Relaxed surfaces of MoTiTa6P8 (Cmm2)

Miller indices refer to the conventional cell with roughly a = 6.6 Å, b = 6.6 Å, c = 11.2 Å. A slab's termination, or an adsorbate's site, needn't be the most stable one. Unless it was free, the lattice is the bulk crystal's, which may come from another functional.

A (001) slab (1 Mo, 8 P, 6 Ta and 1 Ti atoms), relaxed in PBEsol with the first 8 atoms held:
16
Lattice="4.6605 0 0 -0.0132 4.6605 0 0 0 24.2717" pbc="T T F"
Ta 1.168 1.171 10.22
Ta 3.48 3.489 10.22
P 3.495 1.163 11.16
P 1.153 3.498 11.16
Ta 2.33 0 13.05
Ta -0.007 2.33 13.05
P 0 0 13.981
P 2.324 2.33 13.999
Ti 2.324 2.33 7.554
Mo 0 0 7.662
P 2.33 0 8.297
P -0.007 2.33 8.297
Ta 3.495 1.163 15.89
Ta 1.153 3.498 15.89
P 1.163 1.166 16.836
P 3.484 3.494 16.836

A (111) slab (3 Mo, 24 P, 18 Ta and 3 Ti atoms), relaxed in PBEsol with the first 16 atoms held:
48
Lattice="4.6605 0 0 0.0132 12.1125 0 0 0 26.0483" pbc="T T F"
Mo 0 -0.001 11.767
Ta 3.493 3.006 11.752
Ta 0.007 6.064 11.77
Ta 3.523 9.129 11.767
P 2.33 0.817 12.108
P 1.166 3.871 12.121
P 2.337 6.941 12.136
P 1.175 9.994 12.147
Ta 1.168 2.105 13.913
Ta 2.33 5.167 13.921
Ta 1.151 8.219 13.95
Ti 2.337 11.257 13.935
P 3.495 2.976 14.267
P 4.66 6.027 14.279
P 3.498 9.098 14.297
P 4.667 12.033 14.258
P 2.354 2.568 7.6
Ta 3.571 4.742 7.619
P 1.22 5.672 7.603
Ta 4.622 7.841 7.64
P 2.32 8.753 7.614
P 1.226 11.815 7.577
Mo 4.654 1.787 7.727
Ta 3.581 10.937 7.663
Ti 2.369 0.919 9.574
Ta 1.181 3.904 9.553
Ta 2.356 6.972 9.557
Ta 1.168 10.003 9.588
P 0.047 1.722 10.022
P 3.49 4.776 9.999
P 0.039 7.825 10.014
P 3.505 10.882 10.034
Ta 3.498 1.216 16.089
Ta 4.634 4.271 16.108
Ta 3.51 7.327 16.111
Mo 0.013 10.327 16.066
P 1.179 2.095 16.42
P 2.298 5.148 16.44
P 2.321 11.156 16.398
P 1.167 8.213 16.452
Ta 1.12 0.337 18.115
Ta 2.333 3.383 18.147
Ti 2.428 9.457 18.139
Ta 1.097 6.423 18.159
P 0.096 10.255 18.586
P 3.414 1.194 18.67
P 0.035 4.246 18.68
P 3.4 7.251 18.682

A (110) slab (3 Mo, 24 P, 18 Ta and 3 Ti atoms), relaxed in PBEsol with the first 16 atoms held:
48
Lattice="4.6605 0 0 0 11.18 0 0 0 27.7221" pbc="T T F"
Ti 2.324 0.045 12.11
P 4.654 0.885 12.11
Ta 4.654 5.598 12.11
P 2.324 6.548 12.11
Ta 3.48 2.769 13.27
P 1.153 3.709 13.278
Ta 1.138 8.426 13.293
P 3.485 9.37 13.275
P 2.317 0.885 14.441
Ta 2.317 5.598 14.441
P 4.647 6.53 14.441
Mo 4.647 11.179 14.441
Ta 1.154 2.769 15.612
P 3.481 3.709 15.603
Ta 3.496 8.426 15.589
P 1.149 9.37 15.606
P 2.23 6.56 7.321
P 4.61 0.931 7.421
Ti 2.291 0.072 7.628
Ta 4.551 5.627 7.652
P 1.198 3.653 8.431
P 3.536 9.297 8.462
Ta 3.528 2.774 8.699
Ta 1.178 8.381 8.698
Ta 2.328 5.589 9.736
P 2.343 0.899 9.823
P 0.021 6.536 9.829
Mo 4.642 11.177 9.785
Ta 1.156 2.8 10.912
Ta 3.497 8.447 10.89
P 1.151 9.385 10.948
P 3.48 3.729 10.963
Ti 2.289 0.072 16.797
P 4.618 0.908 16.752
Ta 4.625 5.628 16.817
P 2.301 6.563 16.766
P 1.163 3.729 17.899
P 3.499 9.394 17.86
Ta 3.461 2.77 17.968
Ta 1.126 8.414 17.993
Mo 4.636 -0.001 18.98
Ta 2.323 5.58 19.038
P 2.299 0.82 19.276
P 4.649 6.478 19.31
Ta 3.434 8.525 20.038
Ta 1.048 2.782 20.06
P 1.088 9.456 20.33
P 3.372 3.744 20.382

A (023) slab (5 Mo, 40 P, 30 Ta and 5 Ti atoms), relaxed in PBEsol with the first 24 atoms held:
80
Lattice="6.5816 0 0 -3.2908 14.9335 0 0 0 26.0623" pbc="T T F"
Mo 0 4.375 11.17
Ti 3.291 4.409 11.2
Ta -1.645 11.849 11.176
Ta 1.645 11.849 11.176
P 1.645 0.833 12.442
P 4.937 0.833 12.442
P 0 8.244 12.397
P 3.291 8.249 12.391
P 1.645 3.944 12.993
P 4.936 3.944 12.993
Ta 1.654 6.449 13.006
Ta 4.928 6.449 13.006
P 0 11.466 13.041
P 3.291 11.452 13.029
Ta 0 13.982 13.033
Ta 3.291 13.95 13.069
Mo 3.291 2.187 13.64
Ta -1.645 9.661 13.647
Ta 1.645 9.661 13.647
Ti 0 2.221 13.671
P 0 6.061 14.862
P 3.291 6.056 14.867
P -1.645 13.579 14.912
P 1.645 13.579 14.912
P 0 12.521 7.449
P 1.673 5.092 7.531
P 4.909 5.092 7.531
P 3.291 12.519 7.471
P 0 0.948 8.026
P 3.291 0.948 8.04
P -1.688 8.36 8.019
P 1.688 8.36 8.019
Ta 0 3.441 8.241
Ta -1.649 10.847 8.2
Ta 1.649 10.847 8.2
Ta 3.291 3.42 8.25
Ti 0 6.618 8.66
Mo 3.291 6.554 8.715
Ta -1.646 14.054 8.665
Ta 1.646 14.054 8.665
P 1.644 3.01 10.033
P 4.938 3.01 10.033
P 0 10.425 9.981
P 3.291 10.424 9.987
Ta 0 1.219 10.546
P 1.644 6.13 10.506
P 4.938 6.13 10.506
Ta -1.642 8.62 10.533
Ta 1.642 8.62 10.533
P 0 13.641 10.532
P 3.291 13.658 10.544
Ta 3.291 1.179 10.589
P 1.639 1.748 15.457
P 4.942 1.748 15.457
Ta 1.642 4.267 15.456
Ta 4.94 4.267 15.456
P 0 9.222 15.485
P 3.291 9.23 15.483
Ta 3.291 11.77 15.516
Ta 0 11.755 15.569
Mo 0 0.013 16.125
Ti 3.291 0.012 16.224
Ta 1.643 7.426 16.186
Ta 4.939 7.426 16.186
P 0 3.822 17.308
P 3.291 3.938 17.295
P -1.681 11.296 17.506
P 1.681 11.296 17.506
Ta 1.727 2.155 17.829
Ta 4.855 2.155 17.829
Ta 3.291 9.506 17.849
Ta 0 9.557 17.839
Mo 0 12.892 18.086
P 0 7.134 18.181
P 3.291 7.09 18.2
P -1.633 14.684 18.172
P 1.633 14.684 18.172
Ti 3.291 12.924 18.279
Ta 1.61 5.279 18.429
Ta 4.972 5.279 18.429
